Relaxed surfaces of NiMnO2 (R-3m)

Miller indices refer to the conventional cell with roughly a = 3.0 Å, c = 14.9 Å. A slab's termination, or an adsorbate's site, needn't be the most stable one. Unless it was free, the lattice is the bulk crystal's, which may come from another functional.

A (10-14) slab with OH added as an adsorbate (1 H, 8 Mn, 8 Ni and 17 O atoms, net moment 1 μB), relaxed in r2SCAN+U with the first 8 atoms held:
34
Lattice="-6.1189 0 0 -3.0595 -6.066 0 0 0 20.803" pbc="T T F"
Mn -6.125 -6.056 5.921
Mn -3.067 -6.057 5.923
O -7.653 -4.486 5.914
O -4.593 -4.483 5.913
Ni -6.124 -3.001 6.002
Ni -3.064 -3 6.001
O -4.589 -1.541 5.968
O -1.53 -1.541 5.969
Mn -7.655 -4.544 8.069
Mn -4.591 -4.534 8.072
O -6.133 -2.948 8.057
O -3.053 -2.946 8.057
Ni -4.591 -1.486 8.073
Ni -1.535 -1.486 8.069
O -6.133 -0.043 8.105
O -3.05 -0.041 8.107
Ni -6.143 -6.038 10.223
Ni -3.067 -6.044 10.221
O -7.669 -4.561 10.218
O -4.582 -4.57 10.225
Mn -6.113 -2.984 10.223
Mn -3.07 -2.98 10.24
O -4.592 -1.429 10.179
O -1.535 -1.427 10.342
O -6.224 -5.952 12.266
O -3.171 -6.033 12.276
Ni -4.641 -4.596 12.287
Ni -7.614 -4.48 12.277
O -5.995 -3.095 12.325
O -2.884 -2.936 12.373
Mn -4.602 -1.468 12.42
Mn -1.526 -1.448 12.438
O -1.44 -1.362 14.257
H -1.912 -2.101 14.656

A (10-14) slab with O added as an adsorbate (8 Mn, 8 Ni and 17 O atoms, net moment 2 μB), relaxed in r2SCAN+U with the first 8 atoms held:
33
Lattice="-6.1189 0 0 -3.0595 -6.066 0 0 0 20.803" pbc="T T F"
Mn -6.125 -6.056 5.921
Mn -3.067 -6.057 5.923
O -7.653 -4.486 5.914
O -4.593 -4.483 5.913
Ni -6.124 -3.001 6.002
Ni -3.064 -3 6.001
O -4.589 -1.541 5.968
O -1.53 -1.541 5.969
Mn -7.652 -4.547 8.07
Mn -4.593 -4.534 8.072
O -6.133 -2.947 8.055
O -3.052 -2.947 8.055
Ni -4.592 -1.484 8.074
Ni -1.533 -1.485 8.069
O -6.135 -0.042 8.107
O -3.05 -0.042 8.107
Ni -6.127 -6.039 10.227
Ni -3.058 -6.039 10.227
O -7.652 -4.569 10.218
O -4.592 -4.566 10.222
Mn -6.117 -2.982 10.222
Mn -3.068 -2.982 10.222
O -4.592 -1.425 10.18
O -1.533 -1.426 10.353
O -6.11 -5.984 12.278
O -3.074 -5.983 12.278
Ni -7.652 -4.508 12.282
Ni -4.592 -4.533 12.283
O -6.14 -3.028 12.333
O -3.047 -3.029 12.332
Mn -4.592 -1.467 12.415
Mn -1.533 -1.458 12.454
O -1.534 -1.402 14.162

A (10-14) slab with O added as an adsorbate (8 Mn, 8 Ni and 17 O atoms, net moment 2 μB), relaxed in r2SCAN+U with the first 8 atoms held:
33
Lattice="-6.1189 0 0 -3.0595 -6.066 0 0 0 20.803" pbc="T T F"
Mn -6.125 -6.056 5.921
Mn -3.067 -6.057 5.923
O -7.653 -4.486 5.914
O -4.593 -4.483 5.913
Ni -6.124 -3.001 6.002
Ni -3.064 -3 6.001
O -4.589 -1.541 5.968
O -1.53 -1.541 5.969
Mn -7.654 -4.542 8.073
Mn -4.592 -4.535 8.071
O -6.128 -2.953 8.056
O -3.057 -2.95 8.054
Ni -4.597 -1.485 8.072
Ni -1.531 -1.483 8.079
O -6.126 -0.035 8.103
O -3.06 -0.035 8.106
Ni -6.118 -6.057 10.207
Ni -3.068 -6.045 10.227
O -7.642 -4.58 10.246
O -4.575 -4.563 10.227
Mn -6.136 -2.975 10.225
Mn -3.06 -2.963 10.211
O -4.597 -1.428 10.195
O -1.53 -1.424 10.265
O -3.08 -5.945 12.287
Ni -4.597 -4.566 12.275
Ni -7.656 -4.462 12.291
O -6.038 -3.163 12.331
O -2.932 -2.907 12.343
O -3.011 -0.014 12.278
Mn -4.756 -1.495 12.412
Mn -1.734 -1.387 12.602
O -1.429 -1.484 14.181

A (10-14) slab with O2H added as an adsorbate (1 H, 8 Mn, 8 Ni and 18 O atoms, net moment 1 μB), relaxed in r2SCAN+U with the first 8 atoms held:
35
Lattice="-6.1189 0 0 -3.0595 -6.066 0 0 0 20.803" pbc="T T F"
Mn -6.125 -6.056 5.921
Mn -3.067 -6.057 5.923
O -7.653 -4.486 5.914
O -4.593 -4.483 5.913
Ni -6.124 -3.001 6.002
Ni -3.064 -3 6.001
O -4.589 -1.541 5.968
O -1.53 -1.541 5.969
O -6.123 -2.952 8.049
Mn -7.639 -4.55 8.064
Mn -4.606 -4.549 8.065
Ni -4.602 -1.48 8.074
Ni -1.522 -1.479 8.076
O -6.123 -0.034 8.097
O -3.062 -0.035 8.086
O -3.061 -2.953 8.16
O -4.54 -1.461 10.149
Ni -6.126 -6.052 10.214
Ni -3.06 -6.052 10.236
O -7.708 -4.518 10.178
O -4.547 -4.522 10.181
Mn -3.065 -2.966 10.185
O -1.577 -1.453 10.16
Mn -6.116 -2.941 10.259
O -3.057 -3.053 12.029
O -6.112 -5.909 12.225
Ni -7.633 -4.524 12.239
Ni -4.616 -4.503 12.244
O -3.073 -5.946 12.284
O -6.148 -3.035 12.338
Mn -1.545 -1.426 12.537
Mn -4.602 -1.429 12.668
O -3.892 -1.807 14.512
O -2.415 -1.778 14.503
H -2.243 -1.214 15.265

A (10-14) slab with O2H added as an adsorbate (1 H, 8 Mn, 8 Ni and 18 O atoms, net moment 1 μB), relaxed in r2SCAN+U with the first 8 atoms held:
35
Lattice="-6.1189 0 0 -3.0595 -6.066 0 0 0 20.803" pbc="T T F"
Mn -6.125 -6.056 5.921
Mn -3.067 -6.057 5.923
O -7.653 -4.486 5.914
O -4.593 -4.483 5.913
Ni -6.124 -3.001 6.002
Ni -3.064 -3 6.001
O -4.589 -1.541 5.968
O -1.53 -1.541 5.969
Mn -7.655 -4.546 8.07
Mn -4.593 -4.537 8.071
O -6.134 -2.945 8.052
O -3.053 -2.946 8.059
Ni -4.591 -1.483 8.077
Ni -1.537 -1.485 8.064
O -6.136 -0.045 8.105
O -3.051 -0.042 8.11
Ni -6.137 -6.043 10.241
Ni -3.053 -6.036 10.225
O -7.656 -4.566 10.215
O -4.593 -4.573 10.219
Mn -6.112 -2.985 10.203
Mn -3.078 -2.978 10.241
O -4.593 -1.423 10.19
O -1.537 -1.424 10.352
O -6.108 -6 12.314
O -3.078 -5.958 12.276
Ni -7.652 -4.5 12.273
Ni -4.603 -4.533 12.274
O -6.141 -3.049 12.294
O -3.047 -3.017 12.36
Mn -1.482 -1.458 12.404
Mn -4.591 -1.481 12.487
O -1.316 -1.486 14.262
O -6.053 -1.38 14.625
H -5.996 -0.439 14.851

A (10-14) slab with O2H added as an adsorbate (1 H, 8 Mn, 8 Ni and 18 O atoms, net moment 1 μB), relaxed in r2SCAN+U with the first 8 atoms held:
35
Lattice="-6.1189 0 0 -3.0595 -6.066 0 0 0 20.803" pbc="T T F"
Mn -6.125 -6.056 5.921
Mn -3.067 -6.057 5.923
O -7.653 -4.486 5.914
O -4.593 -4.483 5.913
Ni -6.124 -3.001 6.002
Ni -3.064 -3 6.001
O -4.589 -1.541 5.968
O -1.53 -1.541 5.969
Mn -7.652 -4.544 8.087
Mn -4.593 -4.541 8.074
O -6.122 -2.962 8.055
O -3.062 -2.963 8.053
Ni -4.592 -1.478 8.063
Ni -1.533 -1.478 8.077
O -6.123 -0.021 8.109
O -3.062 -0.021 8.11
O -4.593 -1.411 10.146
Ni -6.117 -6.065 10.244
Mn -6.143 -2.969 10.204
Mn -3.04 -2.97 10.195
O -1.534 -1.433 10.189
Ni -0.01 -0.001 10.24
O -7.651 -4.567 10.327
O -4.594 -4.608 10.267
Ni -4.58 -4.483 12.266
O -5.91 -2.927 12.306
O -3.265 -2.909 12.289
Mn -4.593 -1.472 12.333
O -6.016 -0.042 12.348
Ni -7.654 -4.53 12.408
O -3.184 -0.036 12.367
Mn -1.539 -1.526 12.742
O -7.777 -3.909 14.343
O -1.558 -2.449 14.539
H -7.056 -4.206 14.914

A (10-14) slab with O2H added as an adsorbate (1 H, 8 Mn, 8 Ni and 18 O atoms, net moment 1 μB), relaxed in r2SCAN+U with the first 8 atoms held:
35
Lattice="-6.1189 0 0 -3.0595 -6.066 0 0 0 20.803" pbc="T T F"
Mn -6.125 -6.056 5.921
Mn -3.067 -6.057 5.923
O -7.653 -4.486 5.914
O -4.593 -4.483 5.913
Ni -6.124 -3.001 6.002
Ni -3.064 -3 6.001
O -4.589 -1.541 5.968
O -1.53 -1.541 5.969
O -6.121 -2.951 8.048
Mn -7.639 -4.553 8.076
Mn -4.608 -4.551 8.06
Ni -4.602 -1.476 8.071
Ni -1.524 -1.476 8.075
O -6.122 -0.032 8.095
O -3.064 -0.032 8.091
O -3.063 -2.957 8.152
O -1.582 -1.455 10.146
O -4.541 -1.448 10.147
Ni -6.116 -6.043 10.239
Ni -3.074 -6.043 10.235
O -7.702 -4.523 10.215
O -4.556 -4.535 10.177
Mn -6.145 -2.959 10.243
Mn -3.058 -2.972 10.171
O -3.098 -3.018 12.004
Ni -4.606 -4.524 12.233
O -3.08 -5.958 12.28
O -6.14 -5.938 12.295
O -6.017 -3.002 12.304
Ni -7.659 -4.434 12.379
Mn -4.583 -1.402 12.393
Mn -1.501 -1.45 12.691
O -8.003 -3.802 14.331
O -2.012 -2.334 14.44
H -7.278 -3.96 14.948

A (10-14) slab with O2H added as an adsorbate (1 H, 8 Mn, 8 Ni and 18 O atoms, net moment 1 μB), relaxed in r2SCAN+U with the first 8 atoms held:
35
Lattice="-6.1189 0 0 -3.0595 -6.066 0 0 0 20.803" pbc="T T F"
Mn -6.125 -6.056 5.921
Mn -3.067 -6.057 5.923
O -7.653 -4.486 5.914
O -4.593 -4.483 5.913
Ni -6.124 -3.001 6.002
Ni -3.064 -3 6.001
O -4.589 -1.541 5.968
O -1.53 -1.541 5.969
Mn -7.65 -4.539 8.064
Mn -4.594 -4.53 8.083
O -3.053 -2.951 8.058
O -6.13 -2.947 8.057
Ni -4.592 -1.49 8.07
Ni -1.533 -1.492 8.07
O -6.138 -0.04 8.105
O -3.051 -0.04 8.105
Ni -9.154 -6.036 10.2
Ni -6.119 -6.041 10.21
O -7.626 -4.55 10.21
Mn -3.08 -2.994 10.244
O -4.592 -1.441 10.166
O -4.597 -4.56 10.265
Mn -6.11 -2.99 10.253
O -1.539 -1.435 10.327
O -9.023 -5.949 12.207
Ni -7.69 -4.451 12.266
O -2.964 -0.008 12.253
Ni -4.492 -4.666 12.391
O -3.176 -3.073 12.377
O -6.351 -2.888 12.395
Mn -4.621 -1.499 12.399
Mn -1.561 -1.404 12.411
O -1.361 -0.984 14.254
O -4.468 -5.607 14.428
H -5.347 -5.503 14.819

A (10-14) slab with OH added as an adsorbate (1 H, 8 Mn, 8 Ni and 17 O atoms, net moment 1 μB), relaxed in r2SCAN+U with the first 8 atoms held:
34
Lattice="-6.1189 0 0 -3.0595 -6.066 0 0 0 20.803" pbc="T T F"
Mn -6.125 -6.056 5.921
Mn -3.067 -6.057 5.923
O -7.653 -4.486 5.914
O -4.593 -4.483 5.913
Ni -6.124 -3.001 6.002
Ni -3.064 -3 6.001
O -4.589 -1.541 5.968
O -1.53 -1.541 5.969
O -3.063 -2.956 8.046
Mn -7.663 -4.562 8.079
Mn -4.577 -4.559 8.063
O -6.118 -2.963 8.147
Ni -4.584 -1.478 8.065
Ni -1.545 -1.476 8.077
O -6.119 -0.035 8.095
O -3.066 -0.034 8.099
O -4.694 -1.485 10.132
O -1.526 -1.435 10.142
O -4.565 -4.583 10.187
O -7.519 -4.492 10.224
Mn -6.122 -2.975 10.162
Mn -3.024 -2.984 10.226
Ni -3.084 -6.063 10.259
Ni -6.081 -6.043 10.256
O -6.056 -3.004 12
Ni -4.566 -4.55 12.242
O -6.063 -5.985 12.329
O -3.035 -5.967 12.34
O -3.197 -2.991 12.266
Mn -4.581 -1.387 12.347
Ni -7.628 -4.397 12.489
Mn -1.558 -1.584 12.752
O -7.383 -3.212 14.126
H -1.921 -3.35 14.813

A (10-14) slab with O added as an adsorbate (8 Mn, 8 Ni and 17 O atoms, net moment 2 μB), relaxed in r2SCAN+U with the first 8 atoms held:
33
Lattice="-6.1189 0 0 -3.0595 -6.066 0 0 0 20.803" pbc="T T F"
Mn -6.125 -6.056 5.921
Mn -3.067 -6.057 5.923
O -7.653 -4.486 5.914
O -4.593 -4.483 5.913
Ni -6.124 -3.001 6.002
Ni -3.064 -3 6.001
O -4.589 -1.541 5.968
O -1.53 -1.541 5.969
O -3.065 -2.952 8.045
Mn -7.661 -4.556 8.081
Mn -4.581 -4.554 8.059
O -6.122 -2.956 8.148
Ni -4.586 -1.474 8.067
Ni -1.543 -1.474 8.076
O -6.119 -0.031 8.096
O -3.065 -0.032 8.098
O -4.662 -1.461 10.139
O -1.512 -1.439 10.145
Ni -3.079 -6.045 10.25
O -4.598 -4.552 10.178
O -7.567 -4.508 10.224
Mn -6.121 -2.962 10.175
Mn -3.039 -2.97 10.207
Ni -6.099 -6.036 10.251
O -6.054 -2.992 12.014
Ni -4.585 -4.538 12.238
O -3.201 -3.009 12.222
O -6.092 -5.96 12.317
O -3.072 -5.97 12.318
Mn -4.577 -1.363 12.364
Ni -7.671 -4.385 12.457
Mn -1.551 -1.511 12.74
O -1.682 -3.167 14.01

A (10-14) slab with O2H added as an adsorbate (1 H, 8 Mn, 8 Ni and 18 O atoms, net moment 1 μB), relaxed in r2SCAN+U with the first 8 atoms held:
35
Lattice="-6.1189 0 0 -3.0595 -6.066 0 0 0 20.803" pbc="T T F"
Mn -6.125 -6.056 5.921
Mn -3.067 -6.057 5.923
O -7.653 -4.486 5.914
O -4.593 -4.483 5.913
Ni -6.124 -3.001 6.002
Ni -3.064 -3 6.001
O -4.589 -1.541 5.968
O -1.53 -1.541 5.969
O -3.062 -2.951 8.046
Mn -7.663 -4.554 8.077
Mn -4.574 -4.551 8.063
Ni -4.579 -1.478 8.069
Ni -1.541 -1.479 8.076
O -6.121 -0.034 8.095
O -3.059 -0.032 8.096
O -6.118 -2.956 8.154
O -4.644 -1.452 10.137
Ni -6.109 -6.035 10.226
Ni -3.063 -6.04 10.239
O -7.59 -4.516 10.216
O -4.625 -4.532 10.19
Mn -6.121 -2.971 10.174
Mn -3.037 -2.981 10.248
O -1.48 -1.46 10.155
O -6.081 -2.991 12.012
O -6.073 -5.979 12.263
O -3.061 -5.976 12.291
Ni -4.584 -4.522 12.265
O -3.167 -2.984 12.314
Ni -7.645 -4.457 12.448
Mn -4.57 -1.386 12.368
Mn -1.55 -1.47 12.569
O -7.251 -4.041 14.299
O -7.292 -2.568 14.453
H -1.788 -2.487 15.192

A (10-14) slab with O2H added as an adsorbate (1 H, 8 Mn, 8 Ni and 18 O atoms, net moment 1 μB), relaxed in r2SCAN+U with the first 8 atoms held:
35
Lattice="-6.1189 0 0 -3.0595 -6.066 0 0 0 20.803" pbc="T T F"
Mn -6.125 -6.056 5.921
Mn -3.067 -6.057 5.923
O -7.653 -4.486 5.914
O -4.593 -4.483 5.913
Ni -6.124 -3.001 6.002
Ni -3.064 -3 6.001
O -4.589 -1.541 5.968
O -1.53 -1.541 5.969
Mn -7.647 -4.545 8.076
Mn -4.602 -4.545 8.064
O -6.121 -2.953 8.051
O -3.063 -2.956 8.131
Ni -4.597 -1.482 8.071
Ni -1.527 -1.481 8.072
O -6.121 -0.031 8.099
O -3.064 -0.029 8.094
Ni -6.122 -6.037 10.214
Ni -3.07 -6.028 10.22
O -7.705 -4.523 10.24
O -4.587 -4.548 10.209
Mn -6.137 -2.99 10.231
Mn -3.072 -2.983 10.215
O -4.546 -1.453 10.156
O -1.548 -1.438 10.153
O -3.069 -3.011 12.181
O -6.104 -6.002 12.259
O -3.108 -5.981 12.269
Ni -4.622 -4.525 12.287
O -6.064 -2.973 12.31
Ni -7.642 -4.518 12.423
Mn -1.516 -1.464 12.379
Mn -4.607 -1.401 12.378
O -7.72 -4.422 14.367
O -6.397 -4.486 14.869
H -6.476 -4.011 15.708

A (10-14) slab with O2H added as an adsorbate (1 H, 8 Mn, 8 Ni and 18 O atoms, net moment 1 μB), relaxed in r2SCAN+U with the first 8 atoms held:
35
Lattice="-6.1189 0 0 -3.0595 -6.066 0 0 0 20.803" pbc="T T F"
Mn -6.125 -6.056 5.921
Mn -3.067 -6.057 5.923
O -7.653 -4.486 5.914
O -4.593 -4.483 5.913
Ni -6.124 -3.001 6.002
Ni -3.064 -3 6.001
O -4.589 -1.541 5.968
O -1.53 -1.541 5.969
O -3.064 -2.948 8.048
Mn -7.672 -4.549 8.072
Mn -4.57 -4.546 8.071
Ni -4.582 -1.482 8.07
Ni -1.545 -1.482 8.073
O -6.123 -0.035 8.099
O -3.062 -0.031 8.088
O -6.122 -2.961 8.153
O -4.659 -1.471 10.141
O -1.497 -1.457 10.146
Ni -6.116 -6.03 10.184
Ni -3.069 -6.032 10.247
O -7.601 -4.509 10.212
O -4.607 -4.528 10.215
Mn -6.116 -2.978 10.168
Mn -3.051 -3.005 10.291
O -6.113 -2.962 12.018
O -6.111 -6.015 12.174
O -3.078 -5.996 12.311
Ni -4.645 -4.523 12.386
O -3.104 -2.974 12.39
Mn -1.56 -1.451 12.417
Mn -4.575 -1.4 12.371
Ni -7.594 -4.513 12.457
O -5.516 -4.543 14.317
O -6.965 -4.206 14.292
H -5.208 -3.929 14.994

A (10-14) slab with O2H added as an adsorbate (1 H, 8 Mn, 8 Ni and 18 O atoms, net moment 1 μB), relaxed in r2SCAN+U with the first 8 atoms held:
35
Lattice="-6.1189 0 0 -3.0595 -6.066 0 0 0 20.803" pbc="T T F"
Mn -6.125 -6.056 5.921
Mn -3.067 -6.057 5.923
O -7.653 -4.486 5.914
O -4.593 -4.483 5.913
Ni -6.124 -3.001 6.002
Ni -3.064 -3 6.001
O -4.589 -1.541 5.968
O -1.53 -1.541 5.969
Mn -7.652 -4.533 8.087
Mn -4.593 -4.536 8.068
O -6.119 -2.961 8.058
O -3.065 -2.962 8.057
Ni -4.592 -1.486 8.079
Ni -1.534 -1.488 8.06
O -6.118 -0.021 8.105
O -3.067 -0.021 8.107
O -1.538 -1.446 10.132
Ni -9.175 -6.063 10.208
Ni -6.129 -6.059 10.217
Mn -6.116 -2.985 10.236
Mn -3.069 -2.986 10.233
O -4.592 -1.431 10.2
O -7.647 -4.579 10.326
O -4.59 -4.555 10.26
Ni -4.565 -4.592 12.287
Mn -1.536 -1.504 12.317
O -0.193 -0.08 12.257
O -2.878 -0.047 12.286
Ni -7.64 -4.516 12.447
O -6.216 -2.913 12.379
O -2.988 -2.912 12.381
Mn -4.603 -1.415 12.577
O -7.799 -4.879 14.291
O -4.674 -0.266 14.52
H -3.872 -0.316 15.055

A (10-14) slab with O2H added as an adsorbate (1 H, 8 Mn, 8 Ni and 18 O atoms, net moment 1 μB), relaxed in r2SCAN+U with the first 8 atoms held:
35
Lattice="-6.1189 0 0 -3.0595 -6.066 0 0 0 20.803" pbc="T T F"
Mn -6.125 -6.056 5.921
Mn -3.067 -6.057 5.923
O -7.653 -4.486 5.914
O -4.593 -4.483 5.913
Ni -6.124 -3.001 6.002
Ni -3.064 -3 6.001
O -4.589 -1.541 5.968
O -1.53 -1.541 5.969
O -3.064 -2.956 8.045
Mn -7.663 -4.54 8.077
Mn -4.579 -4.544 8.061
Ni -4.59 -1.492 8.069
Ni -1.55 -1.487 8.069
O -6.118 -0.032 8.09
O -3.076 -0.032 8.095
O -6.124 -2.959 8.159
O -4.725 -1.533 10.142
O -1.557 -1.431 10.128
Ni -6.1 -6.017 10.202
O -4.552 -4.559 10.179
O -7.494 -4.426 10.229
Mn -6.102 -2.977 10.227
Ni -0.023 -0.008 10.197
Mn -3.054 -2.982 10.272
O -6.08 -3.005 12.135
O -6.049 -5.984 12.197
O -3.102 -6.005 12.186
Ni -4.553 -4.534 12.25
O -3.093 -2.984 12.363
Mn -1.545 -1.468 12.354
Ni -7.656 -4.596 12.457
Mn -4.561 -1.387 12.61
O -7.689 -4.898 14.364
O -4.659 -0.306 14.538
H -3.97 -0.415 15.203

A (10-14) slab with O2H added as an adsorbate (1 H, 8 Mn, 8 Ni and 18 O atoms, net moment 1 μB), relaxed in r2SCAN+U with the first 8 atoms held:
35
Lattice="-6.1189 0 0 -3.0595 -6.066 0 0 0 20.803" pbc="T T F"
Mn -6.125 -6.056 5.921
Mn -3.067 -6.057 5.923
O -7.653 -4.486 5.914
O -4.593 -4.483 5.913
Ni -6.124 -3.001 6.002
Ni -3.064 -3 6.001
O -4.589 -1.541 5.968
O -1.53 -1.541 5.969
Mn -7.651 -4.534 8.091
Mn -4.592 -4.536 8.07
O -6.119 -2.963 8.06
O -3.064 -2.964 8.058
Ni -4.591 -1.488 8.079
Ni -1.533 -1.489 8.06
O -6.116 -0.022 8.106
O -3.067 -0.021 8.107
O -1.534 -1.447 10.132
Ni -6.126 -6.064 10.213
Mn -6.118 -2.989 10.237
Mn -3.064 -2.989 10.238
O -4.59 -1.437 10.203
Ni -6.114 0 10.207
O -7.648 -4.58 10.342
O -4.592 -4.552 10.268
O -0.194 -0.078 12.249
Ni -4.58 -4.613 12.293
Mn -1.529 -1.505 12.327
O -2.865 -0.072 12.274
O -6.225 -2.899 12.386
O -2.96 -2.891 12.39
Ni -7.645 -4.516 12.471
Mn -4.592 -1.418 12.578
O -7.701 -4.915 14.34
O -4.731 -0.319 14.502
H -4.084 -0.452 15.204

A (10-14) slab with O2H added as an adsorbate (1 H, 8 Mn, 8 Ni and 18 O atoms, net moment 1 μB), relaxed in r2SCAN+U with the first 8 atoms held:
35
Lattice="-6.1189 0 0 -3.0595 -6.066 0 0 0 20.803" pbc="T T F"
Mn -6.125 -6.056 5.921
Mn -3.067 -6.057 5.923
O -7.653 -4.486 5.914
O -4.593 -4.483 5.913
Ni -6.124 -3.001 6.002
Ni -3.064 -3 6.001
O -4.589 -1.541 5.968
O -1.53 -1.541 5.969
O -6.122 -2.966 8.05
Mn -7.659 -4.538 8.085
Mn -4.586 -4.535 8.082
O -3.063 -2.962 8.062
Ni -4.59 -1.484 8.061
Ni -1.535 -1.487 8.075
O -6.129 -0.021 8.116
O -3.057 -0.015 8.1
O -4.588 -1.429 10.127
Ni -6.121 -6.058 10.191
Ni -3.055 -6.046 10.245
Mn -6.128 -2.999 10.188
O -1.533 -1.445 10.183
O -7.661 -4.553 10.33
O -4.584 -4.586 10.341
Mn -3.063 -3.014 10.262
O -3.137 -0.11 12.224
O -5.977 -2.789 12.293
Mn -4.586 -1.451 12.328
O -5.984 -0.048 12.339
Ni -4.719 -4.447 12.426
O -3.254 -2.882 12.42
Mn -1.529 -1.485 12.401
Ni -7.58 -4.639 12.481
O -5.532 -4.649 14.334
O -7.01 -4.473 14.317
H -5.296 -3.935 14.94

A (10-14) slab with O2H added as an adsorbate (1 H, 8 Mn, 8 Ni and 18 O atoms, net moment 1 μB), relaxed in r2SCAN+U with the first 8 atoms held:
35
Lattice="-6.1189 0 0 -3.0595 -6.066 0 0 0 20.803" pbc="T T F"
Mn -6.125 -6.056 5.921
Mn -3.067 -6.057 5.923
O -7.653 -4.486 5.914
O -4.593 -4.483 5.913
Ni -6.124 -3.001 6.002
Ni -3.064 -3 6.001
O -4.589 -1.541 5.968
O -1.53 -1.541 5.969
Mn -7.652 -4.533 8.091
Mn -4.593 -4.535 8.069
O -6.12 -2.961 8.057
O -3.065 -2.962 8.057
Ni -4.592 -1.487 8.079
Ni -1.534 -1.487 8.059
O -6.117 -0.022 8.106
O -3.068 -0.021 8.107
O -1.536 -1.446 10.131
Ni -6.127 -6.06 10.213
Ni -3.058 -6.062 10.206
Mn -6.12 -2.985 10.234
Mn -3.067 -2.986 10.235
O -4.591 -1.434 10.204
O -7.65 -4.578 10.339
O -4.593 -4.55 10.265
O -0.202 -0.081 12.248
Ni -4.583 -4.605 12.29
Mn -1.534 -1.502 12.323
O -2.868 -0.063 12.271
O -6.221 -2.898 12.388
O -2.962 -2.886 12.389
Ni -7.648 -4.506 12.466
Mn -4.598 -1.413 12.576
O -7.76 -4.906 14.331
O -4.707 -0.308 14.503
H -4.008 -0.403 15.162

A (10-14) slab (8 Mn, 8 Ni and 16 O atoms), relaxed in r2SCAN+U with the first 8 atoms held:
32
Lattice="-6.1189 0 0 -3.0595 -6.066 0 0 0 20.803" pbc="T T F"
Mn -6.125 -6.056 5.921
Mn -3.067 -6.057 5.923
O -7.653 -4.486 5.914
O -4.593 -4.483 5.913
Ni -6.124 -3.001 6.002
Ni -3.064 -3 6.001
O -4.589 -1.541 5.968
O -1.53 -1.541 5.969
Mn -7.653 -4.539 8.068
Mn -4.593 -4.538 8.069
O -6.122 -2.955 8.059
O -3.063 -2.955 8.058
Ni -4.592 -1.484 8.073
Ni -1.533 -1.484 8.073
O -6.122 -0.031 8.11
O -3.063 -0.03 8.109
Ni -6.122 -6.038 10.229
Ni -3.062 -6.038 10.229
O -7.652 -4.567 10.244
O -4.592 -4.568 10.245
Mn -6.122 -2.986 10.23
Mn -3.063 -2.985 10.231
O -4.592 -1.425 10.193
O -1.533 -1.426 10.193
O -6.122 -5.98 12.335
O -3.063 -5.979 12.336
Ni -7.652 -4.522 12.302
Ni -4.593 -4.523 12.302
O -6.122 -3.037 12.386
O -3.063 -3.037 12.388
Mn -4.595 -1.466 12.377
Mn -1.532 -1.466 12.374
